Relaxed structures: R-3m NaRhO2(0001) on P-4m2 AlInP2(112) [zincblende (110)]

10 cells of NaRhO2(0001) on 2 of AlInP2(112), with [1-100] along [1-10]; the film is strained by +5.0% and +3.1% in the plane and −3.8% along its normal. The learned potential PET-MAD placed the film on the substrate, for up to three pairs of terminations. DFT then relaxed up to 6 Å on each side of the interface, with the rest of the substrate held and the rest of the film rigid, and the same atoms of each slab alone.

The interface (18 Al, 18 In, 40 Na, 80 O, 36 P and 40 Rh atoms), relaxed in r2SCAN+rVV10:
232
Lattice="5.6563 0 0 0 16.0433 0 0 0 50.4" pbc="T T F"
P 4.181 5.844 6.586
P 4.181 13.866 6.586
P 3.98 2.04 6.749
P 3.98 10.062 6.749
Al 5.234 3.911 7.312
In 5.264 7.989 7.265
Al 5.234 11.933 7.312
In 5.264 16.011 7.265
Al 2.815 1.945 8.81
P 1.394 3.85 8.788
In 2.826 5.938 8.762
Al 2.815 9.967 8.81
P 1.394 11.872 8.788
In 2.826 13.959 8.762
P 1.422 0.022 8.98
P 1.422 8.043 8.98
P 4.225 1.855 10.763
P 4.225 9.877 10.763
In 5.631 3.963 10.905
P 4.2 6.053 10.933
Al 5.641 7.956 10.896
In 5.631 11.985 10.905
P 4.2 14.075 10.933
Al 5.641 15.978 10.896
P 1.414 7.875 12.787
P 1.414 15.897 12.787
In 2.828 1.949 12.877
Al 2.828 5.96 12.877
In 2.828 9.971 12.877
Al 2.828 13.982 12.877
P 1.414 4.045 12.967
P 1.414 12.067 12.967
P 4.242 5.881 14.792
P 4.242 13.903 14.792
Al 0 3.966 14.882
In 0 7.977 14.882
Al 0 11.988 14.882
In 0 15.998 14.882
P 4.242 2.051 14.972
P 4.242 10.073 14.972
P 1.414 3.887 16.798
P 1.414 11.908 16.798
Al 2.828 1.972 16.888
In 2.828 5.983 16.888
Al 2.828 9.993 16.888
In 2.828 14.004 16.888
P 1.414 0.057 16.978
P 1.414 8.079 16.978
P 4.215 1.886 18.814
P 4.212 9.896 18.801
In 5.641 3.982 18.878
Al 5.65 7.999 18.896
In 5.64 11.975 18.877
Al 5.64 16.022 18.874
P 4.233 6.083 18.974
P 4.239 14.094 18.979
P 1.414 15.931 20.8
Al 2.815 6.069 20.898
P 1.326 7.901 20.852
Al 2.806 14.003 20.889
In 2.844 1.989 20.959
P 1.42 4.103 21.001
In 2.853 9.905 20.951
P 1.422 12.06 20.994
Al 5.19 4.071 22.387
Al 5.196 11.99 22.379
In 5.293 15.97 22.581
P 3.97 5.924 22.93
P 3.994 13.884 22.922
P 4.231 2.106 23.119
In 5.569 7.928 23.075
P 4.179 10.083 23.097
Na 2.494 8.036 24.788
Na 2.249 11.249 24.843
Na 2.148 1.634 24.913
Na 2.238 4.826 24.86
Na 2.173 14.442 24.929
O 3.12 0.018 26.204
O 0.33 1.613 26.242
O 3.122 3.229 26.217
O 0.345 4.824 26.207
O 3.147 6.434 26.208
O 0.365 8.032 26.184
O 3.144 9.64 26.211
O 0.349 11.251 26.207
O 3.126 12.841 26.216
O 0.331 14.463 26.234
Rh 4.101 1.621 27.127
Rh 4.115 4.829 27.119
Rh 1.278 6.432 27.129
Rh 4.124 8.036 27.113
Rh 1.279 9.641 27.126
Rh 4.116 11.243 27.119
Rh 4.103 14.453 27.125
Rh 1.254 0.016 27.171
Rh 1.26 3.228 27.16
Rh 1.262 12.844 27.157
O 5.027 0.015 28.095
O 2.228 1.623 28.107
O 5.033 3.226 28.089
O 2.231 4.841 28.098
O 5.055 6.433 28.073
O 2.25 8.036 28.088
O 5.056 9.639 28.072
O 2.23 11.233 28.097
O 5.035 12.848 28.087
O 2.231 14.45 28.105
Na 3.161 0.015 29.573
Na 0.33 1.621 29.576
Na 3.163 3.226 29.571
Na 0.335 4.832 29.572
Na 3.171 6.433 29.567
Na 0.344 8.037 29.566
Na 3.171 9.639 29.566
Na 0.334 11.241 29.571
Na 3.163 12.847 29.569
Na 0.331 14.452 29.575
O 1.279 0.014 31.062
O 4.107 1.619 31.062
O 1.279 3.223 31.062
O 4.107 4.827 31.062
O 1.279 6.432 31.062
O 4.107 8.036 31.062
O 1.279 9.64 31.062
O 4.107 11.245 31.062
O 1.279 12.849 31.062
O 4.107 14.453 31.062
Rh 5.057 0.015 32.018
Rh 2.229 1.619 32.018
Rh 5.057 3.223 32.018
Rh 2.229 4.828 32.018
Rh 5.057 6.432 32.018
Rh 2.229 8.036 32.018
Rh 5.057 9.641 32.018
Rh 2.229 11.245 32.018
Rh 5.057 12.849 32.018
Rh 2.229 14.454 32.018
O 3.178 0.015 32.974
O 0.35 1.619 32.974
O 3.178 3.223 32.974
O 0.35 4.828 32.974
O 3.178 6.432 32.974
O 0.35 8.036 32.974
O 3.178 9.641 32.974
O 0.35 11.245 32.974
O 3.178 12.849 32.974
O 0.35 14.454 32.974
Na 1.286 0.015 34.448
Na 4.114 1.619 34.448
Na 1.286 3.224 34.448
Na 4.114 4.828 34.448
Na 1.286 6.432 34.448
Na 4.114 8.037 34.448
Na 1.286 9.641 34.448
Na 4.114 11.245 34.448
Na 1.286 12.85 34.448
Na 4.114 14.454 34.448
O 5.05 0.014 35.922
O 2.222 1.619 35.922
O 5.05 3.223 35.922
O 2.222 4.827 35.922
O 5.05 6.432 35.922
O 2.222 8.036 35.922
O 5.05 9.64 35.922
O 2.222 11.245 35.922
O 5.05 12.849 35.922
O 2.222 14.453 35.922
Rh 3.171 0.015 36.877
Rh 0.343 1.619 36.877
Rh 3.171 3.223 36.877
Rh 0.343 4.828 36.877
Rh 3.171 6.432 36.877
Rh 0.343 8.036 36.877
Rh 3.171 9.641 36.877
Rh 0.343 11.245 36.877
Rh 3.171 12.849 36.877
Rh 0.343 14.454 36.877
O 1.293 0.015 37.834
O 4.121 1.619 37.834
O 1.293 3.223 37.834
O 4.121 4.828 37.834
O 1.293 6.432 37.834
O 4.121 8.036 37.834
O 1.293 9.641 37.834
O 4.121 11.245 37.834
O 1.293 12.849 37.834
O 4.121 14.454 37.834
Na 5.067 0.015 39.291
Na 2.237 1.618 39.293
Na 5.067 3.224 39.291
Na 2.237 4.827 39.293
Na 5.067 6.432 39.291
Na 2.237 8.036 39.293
Na 5.067 9.641 39.291
Na 2.237 11.244 39.293
Na 5.067 12.85 39.291
Na 2.237 14.453 39.293
O 3.157 0.015 40.755
O 0.367 1.62 40.762
O 3.157 3.224 40.755
O 0.367 4.828 40.762
O 3.157 6.433 40.755
O 0.367 8.037 40.762
O 3.157 9.641 40.755
O 0.367 11.246 40.762
O 3.157 12.85 40.755
O 0.367 14.454 40.762
Rh 1.282 0.016 41.746
Rh 4.141 1.62 41.69
Rh 1.282 3.225 41.746
Rh 4.141 4.829 41.69
Rh 1.282 6.434 41.746
Rh 4.141 8.037 41.69
Rh 1.282 9.642 41.746
Rh 4.141 11.246 41.69
Rh 1.282 12.851 41.746
Rh 4.141 14.454 41.69
O 5.063 0.015 42.648
O 5.063 3.223 42.648
O 5.063 6.432 42.648
O 5.063 9.64 42.648
O 5.063 12.849 42.648
O 2.267 1.619 42.706
O 2.267 4.828 42.706
O 2.267 8.036 42.706
O 2.267 11.245 42.706
O 2.267 14.454 42.706
Na 3.231 0.013 43.913
Na 3.231 3.222 43.913
Na 3.231 6.431 43.913
Na 3.231 9.639 43.913
Na 3.231 12.848 43.913

The strained slab of R-3m NaRhO2(0001) alone (40 Na, 80 O and 40 Rh atoms), relaxed in r2SCAN+rVV10:
160
Lattice="5.6563 0 0 0 16.0433 0 0 0 32" pbc="T T F"
Na 2.155 1.621 6.537
Na 2.155 4.829 6.537
Na 2.155 8.038 6.537
Na 2.155 11.246 6.537
Na 2.155 14.455 6.537
O 3.108 0.016 7.726
O 3.108 3.225 7.726
O 3.108 6.434 7.726
O 3.108 9.642 7.726
O 3.108 12.851 7.726
O 0.302 1.621 7.763
O 0.302 4.829 7.763
O 0.302 8.038 7.763
O 0.302 11.247 7.763
O 0.302 14.455 7.763
Rh 1.228 0.016 8.715
Rh 4.085 1.621 8.682
Rh 1.228 3.225 8.715
Rh 4.085 4.829 8.682
Rh 1.228 6.434 8.715
Rh 4.085 8.038 8.682
Rh 1.228 9.642 8.715
Rh 4.085 11.246 8.682
Rh 1.228 12.851 8.715
Rh 4.085 14.455 8.682
O 5.01 0.016 9.652
O 2.203 1.621 9.659
O 5.01 3.225 9.652
O 2.203 4.829 9.659
O 5.01 6.434 9.652
O 2.203 8.038 9.659
O 5.01 9.642 9.652
O 2.203 11.247 9.659
O 5.01 12.851 9.652
O 2.203 14.455 9.659
Na 3.135 0.016 11.13
Na 0.309 1.62 11.136
Na 3.135 3.225 11.13
Na 0.309 4.829 11.136
Na 3.135 6.433 11.13
Na 0.309 8.037 11.136
Na 3.135 9.642 11.13
Na 0.309 11.246 11.136
Na 3.135 12.851 11.13
Na 0.309 14.455 11.136
O 1.251 0.016 12.613
O 4.079 1.62 12.613
O 1.251 3.224 12.613
O 4.079 4.829 12.613
O 1.251 6.433 12.613
O 4.079 8.037 12.613
O 1.251 9.642 12.613
O 4.079 11.246 12.613
O 1.251 12.851 12.613
O 4.079 14.455 12.613
Rh 5.028 0.016 13.569
Rh 2.2 1.621 13.569
Rh 5.028 3.225 13.569
Rh 2.2 4.829 13.569
Rh 5.028 6.434 13.569
Rh 2.2 8.038 13.569
Rh 5.028 9.642 13.569
Rh 2.2 11.246 13.569
Rh 5.028 12.851 13.569
Rh 2.2 14.455 13.569
O 3.15 0.016 14.526
O 0.322 1.621 14.526
O 3.15 3.225 14.526
O 0.322 4.829 14.526
O 3.15 6.434 14.526
O 0.322 8.038 14.526
O 3.15 9.642 14.526
O 0.322 11.246 14.526
O 3.15 12.851 14.526
O 0.322 14.455 14.526
Na 1.258 0.016 15.999
Na 4.086 1.621 15.999
Na 1.258 3.225 15.999
Na 4.086 4.829 15.999
Na 1.258 6.434 15.999
Na 4.086 8.038 15.999
Na 1.258 9.642 15.999
Na 4.086 11.247 15.999
Na 1.258 12.851 15.999
Na 4.086 14.455 15.999
O 5.022 0.016 17.473
O 2.193 1.62 17.473
O 5.022 3.224 17.473
O 2.193 4.829 17.473
O 5.022 6.433 17.473
O 2.193 8.037 17.473
O 5.022 9.642 17.473
O 2.193 11.246 17.473
O 5.022 12.851 17.473
O 2.193 14.455 17.473
Rh 3.143 0.016 18.429
Rh 0.315 1.621 18.429
Rh 3.143 3.225 18.429
Rh 0.315 4.829 18.429
Rh 3.143 6.434 18.429
Rh 0.315 8.038 18.429
Rh 3.143 9.642 18.429
Rh 0.315 11.246 18.429
Rh 3.143 12.851 18.429
Rh 0.315 14.455 18.429
O 1.264 0.016 19.386
O 4.092 1.621 19.386
O 1.264 3.225 19.386
O 4.092 4.829 19.386
O 1.264 6.434 19.386
O 4.092 8.038 19.386
O 1.264 9.642 19.386
O 4.092 11.246 19.386
O 1.264 12.851 19.386
O 4.092 14.455 19.386
Na 5.038 0.016 20.843
Na 2.208 1.62 20.845
Na 5.038 3.225 20.843
Na 2.208 4.828 20.845
Na 5.038 6.434 20.843
Na 2.208 8.037 20.845
Na 5.038 9.642 20.843
Na 2.208 11.246 20.845
Na 5.038 12.851 20.843
Na 2.208 14.454 20.845
O 3.128 0.017 22.306
O 0.338 1.621 22.314
O 3.128 3.225 22.306
O 0.338 4.83 22.314
O 3.128 6.434 22.306
O 0.338 8.039 22.314
O 3.128 9.643 22.306
O 0.338 11.247 22.314
O 3.128 12.851 22.306
O 0.338 14.456 22.314
Rh 4.113 1.621 23.241
Rh 4.113 4.83 23.241
Rh 4.113 8.039 23.241
Rh 4.113 11.247 23.241
Rh 4.113 14.456 23.241
Rh 1.253 0.018 23.297
Rh 1.253 3.227 23.297
Rh 1.253 6.435 23.297
Rh 1.253 9.644 23.297
Rh 1.253 12.852 23.297
O 5.035 0.016 24.199
O 5.035 3.225 24.199
O 5.035 6.433 24.199
O 5.035 9.642 24.199
O 5.035 12.851 24.199
O 2.239 1.62 24.258
O 2.239 4.829 24.258
O 2.239 8.038 24.258
O 2.239 11.246 24.258
O 2.239 14.455 24.258
Na 3.203 0.015 25.465
Na 3.203 3.224 25.465
Na 3.203 6.432 25.465
Na 3.203 9.641 25.465
Na 3.203 12.85 25.465
